Relaxed structures from a DFT study of S on Ge's site at the extrinsic stacking fault on (111) in Ge (Fd-3m)

They can include metastable forms, forms that only their symmetry keeps from distorting, and reference structures, such as a clean host or a free molecule. Many lattices were held, and may come from another functional. Learned potentials proposed many of the starting structures, and made any amorphous part.

A periodic cell with the fault and a point defect at one site (167 Ge and 1 S atoms), relaxed in r2SCAN:
168
Lattice="12.0491 -6.9566 0 0 13.9131 0 0 0 22.9983" pbc="T T T"
Ge 10.042 -3.478 2.431
Ge 4.026 -0.006 2.432
Ge 8.038 -0.002 2.432
Ge 2.011 3.484 2.432
Ge 6.03 3.478 2.433
Ge 10.042 3.473 2.432
Ge 0.001 6.958 2.433
Ge 4.02 6.957 2.432
Ge 8.032 6.955 2.432
Ge 12.045 6.95 2.433
Ge 2.012 10.431 2.432
Ge 6.03 10.43 2.433
Ge 2.011 -1.157 3.242
Ge 0.006 2.315 3.241
Ge 4.017 2.316 3.24
Ge 10.037 5.791 3.25
Ge 8.04 -4.641 3.255
Ge 6.034 -1.165 3.251
Ge 10.047 -1.162 3.254
Ge 8.034 2.315 3.255
Ge 2.011 5.803 3.251
Ge 6.025 5.795 3.255
Ge 0.004 9.277 3.256
Ge 4.021 9.277 3.254
Ge 8.041 -4.641 5.713
Ge 11.989 -4.6 5.689
Ge 6.037 -1.166 5.708
Ge 10.047 -1.16 5.71
Ge 8.036 2.315 5.712
Ge 4.088 2.356 5.689
Ge 2.012 5.805 5.708
Ge 6.026 5.796 5.712
Ge 10.036 5.79 5.706
Ge 0.005 9.278 5.713
Ge 4.022 9.275 5.709
Ge 2.014 12.678 5.691
Ge 4.036 -2.323 6.546
Ge 8.047 -2.324 6.536
Ge 6.037 1.147 6.547
S 2.018 1.16 6.528
Ge 10.045 1.157 6.541
Ge 4.015 4.649 6.546
Ge 8.029 4.631 6.537
Ge 12.039 4.638 6.545
Ge 0.009 4.65 6.545
Ge 2.015 8.124 6.536
Ge 6.027 8.115 6.541
Ge 10.04 8.102 6.544
Ge 4.027 -2.325 9.021
Ge 8.04 -2.321 9.016
Ge 6.037 1.156 9.022
Ge 10.046 1.158 9.02
Ge 0.004 4.643 9.021
Ge 4.022 4.644 9.021
Ge 8.036 4.635 9.017
Ge 2.014 8.117 9.016
Ge 6.029 8.114 9.02
Ge 10.04 8.111 9.02
Ge -0.001 11.589 9.02
Ge 2.015 1.157 9.132
Ge 8.033 -4.638 9.842
Ge 12.039 -4.631 9.839
Ge 6.032 -1.163 9.843
Ge 10.042 -1.159 9.843
Ge 4.037 2.326 9.841
Ge 8.041 2.319 9.844
Ge 2.012 5.799 9.843
Ge 6.032 5.797 9.844
Ge 10.041 5.793 9.843
Ge 0.004 9.269 9.842
Ge 4.021 9.269 9.844
Ge 2.013 12.734 9.84
Ge 8.035 -4.638 12.296
Ge 6.03 -1.162 12.297
Ge 10.044 -1.16 12.296
Ge 0.001 2.317 12.294
Ge 4.023 2.318 12.296
Ge 8.037 2.318 12.297
Ge 2.012 5.796 12.297
Ge 6.03 5.795 12.297
Ge 10.044 5.795 12.297
Ge 0.004 9.272 12.296
Ge 4.021 9.272 12.296
Ge 2.011 12.749 12.295
Ge 10.04 -3.477 13.12
Ge 0.004 -0.002 13.11
Ge 4.018 -0.002 13.11
Ge 8.037 -0.001 13.116
Ge 2.011 3.474 13.11
Ge 6.032 3.479 13.121
Ge 10.045 3.475 13.117
Ge 0.002 6.955 13.116
Ge 4.021 6.954 13.116
Ge 8.035 6.956 13.116
Ge 2.012 10.426 13.12
Ge 6.027 10.432 13.116
Ge 10.04 -3.479 15.6
Ge 0.003 -0.002 15.592
Ge 4.016 -0.002 15.591
Ge 8.034 -0.002 15.596
Ge 2.009 3.475 15.592
Ge 6.027 3.477 15.601
Ge 10.042 3.476 15.597
Ge 0 6.954 15.596
Ge 4.018 6.954 15.596
Ge 8.033 6.955 15.596
Ge 2.009 10.43 15.6
Ge 6.025 10.432 15.596
Ge 2.01 -1.162 16.417
Ge 6.026 -1.161 16.413
Ge 10.042 -1.16 16.42
Ge 0.001 2.317 16.417
Ge 4.018 2.317 16.416
Ge 8.035 2.317 16.42
Ge 2.01 5.795 16.413
Ge 6.026 5.797 16.421
Ge 10.043 5.796 16.414
Ge 0 9.273 16.421
Ge 4.019 9.273 16.42
Ge 8.033 9.273 16.42
Ge 6.024 -1.16 18.87
Ge 10.042 -1.16 18.876
Ge 0 2.317 18.876
Ge 4.017 2.317 18.875
Ge 8.034 2.316 18.877
Ge 2.009 5.794 18.871
Ge 6.024 5.796 18.877
Ge 10.043 5.796 18.87
Ge -0.001 9.273 18.877
Ge 4.018 9.274 18.876
Ge 8.032 9.272 18.877
Ge 2.008 12.751 18.876
Ge 4.018 -2.32 19.692
Ge 8.032 -2.319 19.688
Ge 2.009 1.157 19.693
Ge 6.025 1.157 19.692
Ge 10.041 1.157 19.695
Ge 0.002 4.636 19.692
Ge 4.017 4.636 19.692
Ge 8.036 4.637 19.688
Ge 2.01 8.112 19.689
Ge 6.025 8.114 19.695
Ge 10.042 8.113 19.692
Ge 0 11.593 19.692
Ge 8.033 -2.32 22.146
Ge 8.036 4.637 22.147
Ge 2.009 8.113 22.147
Ge 4.02 -2.321 22.151
Ge 2.01 1.157 22.153
Ge 6.028 1.158 22.151
Ge 10.042 1.158 22.153
Ge 0.002 4.638 22.15
Ge 4.019 4.637 22.15
Ge 6.026 8.114 22.153
Ge 10.042 8.114 22.151
Ge 0.001 11.591 22.151
Ge 6.029 -3.48 22.971
Ge 10.042 -3.479 22.965
Ge 0.002 -0.002 22.97
Ge 4.02 -0.002 22.969
Ge 8.036 -0.003 22.97
Ge 2.011 3.478 22.969
Ge 6.028 3.478 22.967
Ge 10.042 3.476 22.97
Ge 0.003 6.957 22.971
Ge 4.018 6.957 22.97
Ge 8.034 6.954 22.97
Ge 2.011 10.433 22.966

A periodic cell with the fault and a point defect at one site (167 Ge and 1 S atoms), relaxed in r2SCAN:
168
Lattice="12.0491 -6.9566 0 0 13.9131 0 0 0 22.9983" pbc="T T T"
Ge 10.032 -3.475 2.435
Ge 4.014 -0.012 2.448
Ge 8.034 0 2.435
Ge 12.042 0.007 2.436
Ge 1.989 3.49 2.445
Ge 6.032 3.486 2.448
Ge 10.042 3.482 2.437
Ge 4.014 6.963 2.436
Ge 8.034 6.961 2.437
Ge 12.043 6.956 2.435
Ge 2.005 10.432 2.436
Ge 6.023 10.432 2.437
Ge 4.009 2.322 3.2
Ge 8.031 -4.636 3.263
Ge 12.037 -4.64 3.253
Ge 6.031 -1.162 3.256
Ge 10.04 -1.158 3.261
Ge 8.037 2.316 3.256
Ge 12.048 2.322 3.262
Ge 2.005 5.81 3.254
Ge 6.022 5.807 3.256
Ge 10.038 5.798 3.263
Ge 4.015 9.279 3.263
Ge 1.999 12.751 3.255
Ge 8.035 -4.637 5.722
Ge 12.034 -4.627 5.708
Ge 6.026 -1.177 5.711
Ge 10.03 -1.154 5.72
S 4.004 2.324 5.707
Ge 8.044 2.327 5.712
Ge 1.989 5.811 5.709
Ge 6.038 5.803 5.711
Ge 10.049 5.801 5.721
Ge 0.003 9.278 5.722
Ge 4.017 9.267 5.722
Ge 2.011 12.74 5.71
Ge 10.042 -5.797 6.545
Ge 8.033 -2.321 6.546
Ge 12.041 -2.314 6.543
Ge 10.041 1.163 6.543
Ge 8.039 4.64 6.545
Ge 2.008 8.119 6.547
Ge 6.026 8.114 6.544
Ge 0.003 11.597 6.546
Ge 4.018 11.588 6.544
Ge 1.918 1.111 6.567
Ge 6.113 1.104 6.57
Ge 4.01 4.745 6.567
Ge 10.045 -5.796 9.021
Ge 8.033 -2.319 9.02
Ge 12.046 -2.316 9.022
Ge 6.043 1.149 9.023
Ge 1.997 1.153 9.022
Ge 10.04 1.161 9.019
Ge 8.038 4.64 9.024
Ge 4.016 4.654 9.021
Ge 2.01 8.115 9.021
Ge 6.026 8.113 9.02
Ge 0.004 11.596 9.021
Ge 4.017 11.59 9.024
Ge 8.033 -4.639 9.839
Ge 12.047 -4.633 9.843
Ge 6.023 -1.167 9.845
Ge 10.037 -1.157 9.841
Ge 4.02 2.318 9.823
Ge 8.038 2.323 9.844
Ge 2.002 5.798 9.843
Ge 6.03 5.797 9.843
Ge 10.046 5.799 9.843
Ge 0 9.275 9.839
Ge 4.018 9.27 9.842
Ge 2.011 12.749 9.843
Ge 8.032 -4.637 12.294
Ge 2.012 -1.158 12.298
Ge 6.022 -1.159 12.299
Ge 10.041 -1.158 12.295
Ge 0.002 2.323 12.298
Ge 4.017 2.32 12.289
Ge 8.032 2.323 12.298
Ge 2.007 5.795 12.298
Ge 6.026 5.795 12.298
Ge 10.041 5.798 12.297
Ge 0 9.276 12.294
Ge 4.017 9.276 12.296
Ge 6.024 -3.479 13.119
Ge 10.039 -3.478 13.117
Ge 0 0.002 13.115
Ge 4.016 0.004 13.12
Ge 8.031 0.001 13.115
Ge 2.011 3.477 13.119
Ge 6.021 3.477 13.12
Ge 10.042 3.479 13.119
Ge -0.001 6.957 13.118
Ge 4.016 6.956 13.115
Ge 8.032 6.958 13.118
Ge 2.007 10.435 13.118
Ge 12.046 -6.955 15.597
Ge 6.021 -3.477 15.598
Ge 10.038 -3.477 15.597
Ge 4.012 0.002 15.599
Ge 8.029 0.002 15.596
Ge 12.046 0.001 15.597
Ge 2.006 3.479 15.598
Ge 6.021 3.48 15.599
Ge 10.038 3.48 15.598
Ge 4.013 6.958 15.596
Ge 8.029 6.959 15.598
Ge 2.004 10.436 15.598
Ge 8.031 -4.636 16.42
Ge 12.047 -4.636 16.42
Ge 2.005 -1.157 16.421
Ge 6.022 -1.157 16.42
Ge 10.038 -1.157 16.418
Ge 4.014 2.321 16.423
Ge 8.03 2.321 16.42
Ge 12.046 2.32 16.42
Ge 2.007 5.798 16.42
Ge 6.021 5.799 16.421
Ge 10.038 5.8 16.42
Ge 4.013 9.277 16.42
Ge 8.028 -4.636 18.879
Ge 12.045 -4.636 18.88
Ge 6.019 -1.158 18.88
Ge 10.035 -1.157 18.876
Ge 4.012 2.32 18.882
Ge 8.028 2.321 18.88
Ge 12.044 2.32 18.879
Ge 2.004 5.799 18.879
Ge 6.02 5.799 18.88
Ge 10.038 5.8 18.878
Ge 4.012 9.276 18.878
Ge 2.003 12.755 18.88
Ge 10.036 -5.795 19.698
Ge 4.012 -2.317 19.699
Ge 8.029 -2.317 19.696
Ge 12.044 -2.316 19.697
Ge 2.004 1.161 19.7
Ge 6.02 1.161 19.7
Ge 10.037 1.162 19.697
Ge 4.013 4.64 19.7
Ge 8.029 4.64 19.698
Ge 12.044 4.639 19.698
Ge 2.004 8.118 19.697
Ge 6.021 8.118 19.698
Ge 10.036 -5.795 22.156
Ge 4.014 -2.318 22.158
Ge 8.029 -2.318 22.155
Ge 12.043 -2.314 22.156
Ge 2.004 1.162 22.161
Ge 6.021 1.161 22.161
Ge 10.038 1.162 22.156
Ge 4.012 4.64 22.161
Ge 8.03 4.64 22.159
Ge 12.045 4.639 22.157
Ge 2.004 8.119 22.156
Ge 6.021 8.118 22.157
Ge 12.044 -6.955 22.975
Ge 6.022 -3.477 22.976
Ge 10.037 -3.476 22.974
Ge 4.013 0.006 22.981
Ge 8.031 0.001 22.974
Ge 12.046 0.004 22.975
Ge 2.006 3.48 22.978
Ge 6.018 3.479 22.981
Ge 10.038 3.48 22.977
Ge 4.013 6.96 22.975
Ge 8.03 6.959 22.977
Ge 2.005 10.437 22.976

A periodic cell with the fault and a point defect at one site (167 Ge and 1 S atoms), relaxed in r2SCAN:
168
Lattice="12.0491 -6.9566 0 0 13.9131 0 0 0 22.9983" pbc="T T T"
Ge 10.019 3.472 0.048
Ge 8.016 6.94 0.047
S 0.842 0.486 2.091
Ge 10 -3.53 2.424
Ge 4.11 0.011 2.428
Ge 8.06 -0.018 2.442
Ge 12.041 0.007 2.444
Ge 6.03 3.481 2.45
Ge 2.064 3.553 2.428
Ge 4.015 6.988 2.442
Ge 1.943 10.424 2.424
Ge 6.027 10.423 2.443
Ge 9.979 3.566 2.509
Ge 8.079 6.858 2.508
Ge 10.266 5.926 3.179
Ge 2.129 -1.165 3.256
Ge 6.077 -1.183 3.263
Ge 10.059 -1.195 3.262
Ge 4.028 2.325 3.259
Ge 8.032 2.299 3.264
Ge 11.971 2.329 3.255
Ge 0.055 2.424 3.255
Ge 6.008 5.805 3.264
Ge 2.015 5.853 3.263
Ge 8.003 9.201 3.254
Ge 3.995 9.308 3.262
Ge 9.959 5.749 5.624
Ge 12.017 -4.709 5.723
Ge 6.005 -1.174 5.718
Ge 10.016 -1.173 5.718
Ge 4.013 2.316 5.718
Ge 8.008 2.305 5.721
Ge 12.032 2.316 5.713
Ge 1.986 5.786 5.718
Ge 6 5.781 5.72
Ge 3.993 9.259 5.718
Ge 8.022 9.26 5.713
Ge 1.931 12.76 5.723
Ge 12.024 -2.351 6.508
Ge 8.011 -2.338 6.542
Ge 6.011 1.141 6.546
Ge 2.008 1.158 6.545
Ge 10.026 1.152 6.535
Ge 3.994 4.634 6.546
Ge 11.965 4.638 6.529
Ge 9.999 8.041 6.529
Ge 1.981 8.105 6.543
Ge 6.011 8.105 6.535
Ge 3.977 11.587 6.508
Ge 8.001 4.619 6.556
Ge 8.017 -2.331 9.021
Ge 12.032 -2.342 9.002
Ge 1.993 1.15 9.026
Ge 6.009 1.147 9.025
Ge 10.027 1.148 9.017
Ge 3.998 4.629 9.025
Ge 8.001 4.619 9.029
Ge 12.025 4.631 9.01
Ge 1.991 8.107 9.022
Ge 6.008 8.108 9.016
Ge 10.024 8.097 9.01
Ge 3.988 11.59 9.002
Ge 12.028 -4.655 9.839
Ge 6.003 -1.174 9.836
Ge 10.029 -1.172 9.834
Ge 4.002 2.309 9.845
Ge 8.019 2.303 9.848
Ge 12.032 2.313 9.838
Ge 1.985 5.784 9.836
Ge 6.004 5.791 9.848
Ge 10.014 5.781 9.84
Ge 4 9.27 9.834
Ge 8.019 9.262 9.838
Ge 1.984 12.742 9.839
Ge 12.038 -4.646 12.294
Ge 6.012 -1.171 12.294
Ge 10.035 -1.167 12.292
Ge 4.008 2.313 12.299
Ge 8.027 2.308 12.299
Ge 12.039 2.315 12.294
Ge 1.993 5.791 12.294
Ge 6.013 5.797 12.298
Ge 10.029 5.789 12.294
Ge 4.008 9.273 12.293
Ge 8.025 9.268 12.293
Ge 1.997 12.747 12.294
Ge 10.031 -3.485 13.117
Ge 4.006 -0.008 13.117
Ge 8.023 -0.011 13.115
Ge 12.038 -0.002 13.122
Ge 1.996 3.472 13.117
Ge 6.02 3.475 13.11
Ge 10.033 3.473 13.121
Ge 12.037 6.948 13.116
Ge 4.002 6.952 13.115
Ge 8.025 6.951 13.12
Ge 1.999 10.428 13.117
Ge 6.018 10.425 13.122
Ge 10.039 -3.478 15.598
Ge 4.015 -0.003 15.598
Ge 8.031 -0.004 15.596
Ge 12.046 0.004 15.605
Ge 2.005 3.478 15.598
Ge 6.032 3.482 15.586
Ge 10.042 3.478 15.601
Ge 4.013 6.956 15.597
Ge 8.033 6.956 15.601
Ge 12.046 6.955 15.597
Ge 2.008 10.432 15.598
Ge 6.027 10.429 15.605
Ge 8.04 -4.641 16.434
Ge 12.045 -4.639 16.42
Ge 6.025 -1.161 16.42
Ge 10.04 -1.159 16.425
Ge 4.027 2.325 16.4
Ge 8.035 2.317 16.418
Ge 2.007 5.798 16.421
Ge 6.025 5.799 16.418
Ge 10.042 5.797 16.426
Ge 0.001 9.283 16.434
Ge 4.017 9.274 16.425
Ge 2.005 12.75 16.42
Ge 8.048 -4.639 18.898
Ge 2.015 -1.155 18.88
Ge 6.03 -1.158 18.878
Ge 10.045 -1.151 18.884
Ge 0.007 2.322 18.88
Ge 4.049 2.337 18.851
Ge 8.043 2.323 18.877
Ge 2.013 5.801 18.878
Ge 6.034 5.803 18.877
Ge 10.042 5.797 18.888
Ge 0.007 9.289 18.899
Ge 4.026 9.275 18.884
Ge 2.044 1.18 19.645
Ge 10.064 -5.807 19.73
Ge 4.023 -2.317 19.697
Ge 8.039 -2.315 19.701
Ge 6.039 1.163 19.693
Ge 10.048 1.168 19.709
Ge 0.005 4.642 19.697
Ge 4.027 4.648 19.693
Ge 8.036 4.639 19.706
Ge 2.015 8.119 19.701
Ge 6.036 8.117 19.708
Ge 0.003 11.618 19.73
Ge 2.079 1.2 22.091
Ge 4.031 -2.315 22.155
Ge 8.032 -2.314 22.158
Ge 6.047 1.168 22.152
Ge 10.046 1.173 22.168
Ge 0.011 4.647 22.155
Ge 8.042 4.643 22.165
Ge 12.036 4.613 22.213
Ge 4.035 4.652 22.153
Ge 2.012 8.112 22.159
Ge 6.039 8.113 22.168
Ge 10.013 8.117 22.213
Ge 0.071 0.041 22.875
Ge 6.031 -3.482 22.984
Ge 10.047 -3.464 22.97
Ge 4.044 0.005 22.967
Ge 8.046 0 22.982
Ge 2.027 3.499 22.967
Ge 6.034 3.483 22.985
Ge 0 6.963 22.984
Ge 4.024 6.967 22.982
Ge 2.024 10.432 22.971

A periodic cell with the fault and a point defect at one site (167 Ge and 1 S atoms), relaxed in r2SCAN:
168
Lattice="12.0491 -6.9566 0 0 13.9131 0 0 0 22.9983" pbc="T T T"
Ge 10.027 -3.478 2.43
Ge 4.022 0.009 2.431
Ge 8.036 -0.003 2.435
Ge 2.024 3.474 2.431
Ge 6.035 3.48 2.439
Ge 10.049 3.464 2.43
Ge 0 6.944 2.44
Ge 4.019 6.955 2.435
Ge 8.028 6.965 2.43
Ge 2.005 10.417 2.43
Ge 6.017 10.435 2.44
S 0.002 13.908 2.441
Ge 6.021 -1.161 3.258
Ge 10.042 -1.164 3.262
Ge 4.026 2.32 3.264
Ge 8.038 2.317 3.259
Ge -0.001 2.398 3.29
Ge 2.009 5.79 3.258
Ge 6.029 5.796 3.259
Ge 9.969 5.751 3.294
Ge 0.002 9.263 3.263
Ge 4.016 9.272 3.261
Ge 8.027 9.277 3.264
Ge 2.077 12.707 3.29
Ge 8.029 -4.636 5.72
Ge 2.006 -1.159 5.732
Ge 6.022 -1.161 5.715
Ge 10.043 -1.165 5.717
Ge 0.003 2.312 5.732
Ge 4.025 2.32 5.721
Ge 8.038 2.318 5.715
Ge 2.009 5.79 5.715
Ge 6.029 5.797 5.715
Ge 10.046 5.797 5.736
Ge 0.002 9.266 5.72
Ge 4.015 9.275 5.716
Ge 10.037 -5.795 6.546
Ge 8.032 -2.317 6.543
Ge 2.018 1.162 6.545
Ge 6.031 1.158 6.542
Ge 10.042 1.155 6.542
Ge 0.001 4.637 6.543
Ge 4.021 4.639 6.542
Ge 8.033 4.634 6.543
Ge 2.012 8.11 6.542
Ge 6.024 8.114 6.542
Ge 0.003 11.584 6.546
Ge 4.019 11.591 6.542
Ge 8.032 -2.319 9.024
Ge 2.009 1.157 9.026
Ge 6.027 1.158 9.023
Ge 10.041 1.156 9.024
Ge 0 4.639 9.028
Ge 4.019 4.637 9.023
Ge 8.03 4.633 9.028
Ge 2.01 8.112 9.023
Ge 6.024 8.114 9.023
Ge 10.042 8.114 9.027
Ge 0.001 11.591 9.027
Ge 4.02 11.59 9.028
Ge 6.026 -1.16 9.847
Ge 10.038 -1.161 9.847
Ge 0 2.318 9.846
Ge 4.018 2.317 9.844
Ge 8.033 2.314 9.847
Ge 2.011 5.795 9.847
Ge 6.023 5.796 9.847
Ge 10.039 5.793 9.845
Ge 0 9.27 9.844
Ge 4.016 9.27 9.847
Ge 8.031 9.274 9.844
Ge 2.01 12.75 9.846
Ge 6.026 -1.161 12.299
Ge 10.039 -1.162 12.298
Ge 0.001 2.316 12.299
Ge 4.018 2.317 12.298
Ge 8.034 2.314 12.298
Ge 2.01 5.795 12.298
Ge 6.024 5.796 12.298
Ge 10.042 5.794 12.298
Ge 0.001 9.272 12.299
Ge 4.016 9.271 12.298
Ge 8.032 9.273 12.299
Ge 2.009 12.752 12.299
Ge 10.041 -3.481 13.118
Ge 4.017 -0.003 13.119
Ge 8.033 -0.003 13.122
Ge 2.008 3.475 13.119
Ge 6.026 3.476 13.116
Ge 10.041 3.475 13.118
Ge -0.001 6.951 13.116
Ge 4.016 6.954 13.122
Ge 8.032 6.953 13.118
Ge 2.009 10.432 13.118
Ge 6.022 10.433 13.116
Ge 0 13.91 13.12
Ge 10.039 -3.482 15.599
Ge 4.016 -0.003 15.6
Ge 8.031 -0.004 15.602
Ge 12.048 -0.006 15.596
Ge 2.008 3.474 15.599
Ge 6.026 3.476 15.596
Ge 10.04 3.474 15.599
Ge 4.015 6.953 15.602
Ge 8.031 6.953 15.599
Ge 2.007 10.431 15.599
Ge 6.022 10.432 15.597
Ge -0.001 13.91 15.601
Ge 6.024 -1.163 16.422
Ge 10.041 -1.163 16.422
Ge 0 2.317 16.422
Ge 4.019 2.317 16.418
Ge 8.033 2.316 16.422
Ge 2.008 5.794 16.421
Ge 6.024 5.794 16.422
Ge 10.04 5.794 16.422
Ge -0.001 9.27 16.417
Ge 4.016 9.272 16.421
Ge 8.03 9.273 16.418
Ge 2.009 12.75 16.422
Ge 8.029 -4.637 18.873
Ge 6.025 -1.163 18.879
Ge 10.041 -1.162 18.878
Ge 0 2.315 18.881
Ge 4.02 2.318 18.873
Ge 8.032 2.315 18.879
Ge 2.008 5.794 18.878
Ge 6.024 5.793 18.879
Ge 10.041 5.794 18.88
Ge 0.002 9.266 18.873
Ge 4.017 9.271 18.878
Ge 2.008 12.75 18.881
Ge 8.033 -2.321 19.694
Ge 2.01 1.156 19.692
Ge 6.025 1.157 19.694
Ge 10.042 1.156 19.693
Ge 0 4.635 19.695
Ge 4.017 4.634 19.694
Ge 8.033 4.634 19.695
Ge 2.01 8.112 19.694
Ge 6.026 8.113 19.693
Ge 10.041 8.113 19.692
Ge 0.001 11.59 19.693
Ge 4.018 11.59 19.695
Ge 8.031 -2.32 22.153
Ge 2.022 1.163 22.152
Ge 6.029 1.157 22.153
Ge 10.042 1.153 22.152
Ge 0.002 4.639 22.153
Ge 4.02 4.636 22.153
Ge 8.03 4.632 22.152
Ge 2.01 8.109 22.153
Ge 6.023 8.113 22.152
Ge 10.029 8.12 22.153
Ge 0.002 11.576 22.153
Ge 4.022 11.589 22.153
Ge 0.002 13.91 22.891
Ge 10.044 -3.475 22.972
Ge 4.022 -0.007 22.972
Ge 8.035 -0.003 22.975
Ge 2.009 3.48 22.972
Ge 6.025 3.474 22.979
Ge 10.037 3.473 22.971
Ge 8.03 6.95 22.971
Ge 0.001 6.955 22.979
Ge 4.019 6.953 22.975
Ge 2.016 10.429 22.971
Ge 6.028 10.43 22.979

A periodic cell with the fault and a point defect at one site (167 Ge and 1 S atoms), relaxed in r2SCAN:
168
Lattice="12.0491 -6.9566 0 0 13.9131 0 0 0 22.9983" pbc="T T T"
Ge 6.026 -3.48 2.437
Ge 10.038 -3.481 2.443
Ge 4.024 0 2.443
Ge 8.036 -0.004 2.439
Ge 2.017 3.476 2.443
Ge 6.03 3.476 2.437
Ge 10.046 3.471 2.443
Ge 0.004 6.951 2.436
Ge 4.02 6.953 2.438
Ge 8.034 6.957 2.442
Ge 2.01 10.425 2.443
Ge 0.006 -0.004 2.528
Ge 2.027 -1.171 3.264
Ge 6.031 -1.163 3.261
Ge 10.045 -1.16 3.259
Ge 0.004 2.33 3.263
Ge 4.024 2.318 3.261
Ge 8.035 2.314 3.259
Ge 2.013 5.796 3.26
Ge 6.027 5.793 3.259
Ge 10.034 5.787 3.264
Ge 0.003 9.267 3.261
Ge 4.022 9.27 3.259
Ge 8.032 9.274 3.261
Ge 6.028 -1.165 5.719
Ge 10.044 -1.163 5.717
Ge 0.004 2.318 5.719
Ge 4.02 2.316 5.718
Ge 8.035 2.316 5.717
Ge 2.01 5.794 5.718
Ge 6.029 5.792 5.717
Ge 10.042 5.792 5.72
Ge 0.003 9.27 5.718
Ge 4.02 9.271 5.717
Ge 8.035 9.272 5.719
Ge 2.015 12.748 5.72
Ge 10.046 -5.801 6.534
Ge 8.037 -2.321 6.538
Ge 2.011 1.155 6.535
Ge 6.029 1.156 6.537
Ge 10.043 1.155 6.537
Ge 0.002 4.64 6.545
Ge 4.021 4.635 6.537
Ge 8.032 4.631 6.546
Ge 2.013 8.112 6.538
Ge 6.027 8.112 6.538
Ge 0.004 11.592 6.534
Ge 4.025 11.586 6.546
Ge 10.045 -5.8 9.014
Ge 4.024 -2.324 9.024
Ge 8.036 -2.321 9.018
Ge 2.012 1.157 9.015
Ge 6.03 1.157 9.017
Ge 10.044 1.156 9.017
Ge 0.004 4.64 9.024
Ge 4.021 4.636 9.017
Ge 8.033 4.633 9.024
Ge 2.013 8.113 9.017
Ge 6.028 8.113 9.018
Ge 0.004 11.592 9.014
Ge 6.03 -1.161 9.84
Ge 10.042 -1.161 9.841
Ge 0.003 2.317 9.837
Ge 4.02 2.316 9.837
Ge 8.036 2.313 9.841
Ge 2.014 5.795 9.84
Ge 6.026 5.796 9.841
Ge 10.043 5.794 9.837
Ge 0.003 9.272 9.837
Ge 4.019 9.27 9.841
Ge 8.036 9.272 9.838
Ge 2.012 12.75 9.837
Ge 8.035 -4.638 12.293
Ge 2.011 -1.16 12.29
Ge 6.029 -1.158 12.292
Ge 10.043 -1.16 12.291
Ge 0.003 2.318 12.29
Ge 4.021 2.319 12.292
Ge 8.037 2.316 12.292
Ge 2.014 5.796 12.291
Ge 6.027 5.798 12.292
Ge 10.044 5.797 12.29
Ge 0.003 9.274 12.292
Ge 4.019 9.273 12.291
Ge 6.024 -3.477 13.11
Ge 10.044 -3.479 13.111
Ge 0.002 -0.001 13.112
Ge 4.019 -0.001 13.112
Ge 8.036 -0.002 13.115
Ge 2.011 3.477 13.111
Ge 6.03 3.479 13.109
Ge 10.043 3.477 13.112
Ge 0.003 6.952 13.109
Ge 4.019 6.956 13.115
Ge 8.035 6.955 13.112
Ge 2.011 10.434 13.111
Ge 6.024 -3.477 15.588
Ge 10.042 -3.476 15.591
Ge 0.001 0 15.593
Ge 4.019 0.001 15.591
Ge 8.034 0 15.594
Ge 2.011 3.48 15.59
Ge 6.029 3.48 15.588
Ge 10.042 3.477 15.591
Ge 0.001 6.955 15.587
Ge 4.018 6.957 15.594
Ge 8.032 6.957 15.591
Ge 2.011 10.434 15.59
Ge 8.032 -4.635 16.409
Ge 2.012 -1.159 16.411
Ge 6.027 -1.16 16.415
Ge 10.044 -1.157 16.415
Ge 0.002 2.321 16.411
Ge 4.021 2.322 16.409
Ge 8.034 2.32 16.415
Ge 2.009 5.799 16.414
Ge 6.026 5.797 16.415
Ge 10.042 5.797 16.411
Ge 0.002 9.273 16.409
Ge 4.02 9.277 16.415
Ge 8.031 -4.635 18.869
Ge 2.016 -1.164 18.87
Ge 6.028 -1.16 18.874
Ge 10.041 -1.156 18.874
Ge 0.001 2.327 18.87
Ge 4.02 2.321 18.87
Ge 8.032 2.317 18.874
Ge 2.01 5.8 18.873
Ge 6.023 5.797 18.874
Ge 10.035 5.793 18.871
Ge 0.002 9.272 18.869
Ge 4.02 9.273 18.874
Ge 10.045 -5.798 19.676
Ge 4.023 -2.322 19.692
Ge 8.037 -2.32 19.695
Ge 2.007 1.158 19.675
Ge 6.023 1.158 19.696
Ge 10.043 1.164 19.696
Ge 0.002 4.644 19.692
Ge 4.015 4.636 19.696
Ge 8.029 4.635 19.692
Ge 2.01 8.12 19.694
Ge 6.03 8.115 19.696
Ge 0.002 11.598 19.677
Ge 9.978 -5.758 22.118
Ge 2.082 1.2 22.118
Ge 0.004 11.512 22.12
Ge 4.026 -2.324 22.15
Ge 8.038 -2.321 22.152
Ge 6.025 1.157 22.153
Ge 10.045 1.162 22.154
Ge 0.002 4.644 22.151
Ge 4.017 4.635 22.153
Ge 8.028 4.633 22.15
Ge 2.011 8.117 22.151
Ge 6.032 8.114 22.154
Ge 6.036 -3.483 22.976
Ge 10.049 -3.468 22.983
S 0.01 0 22.969
Ge 4.026 -0.011 22.983
Ge 8.035 -0.003 22.977
Ge 2.006 3.489 22.983
Ge 6.02 3.473 22.976
Ge 10.031 3.478 22.983
Ge 8.032 6.945 22.982
Ge 0.004 6.964 22.975
Ge 4.018 6.955 22.977
Ge 2.024 10.432 22.983
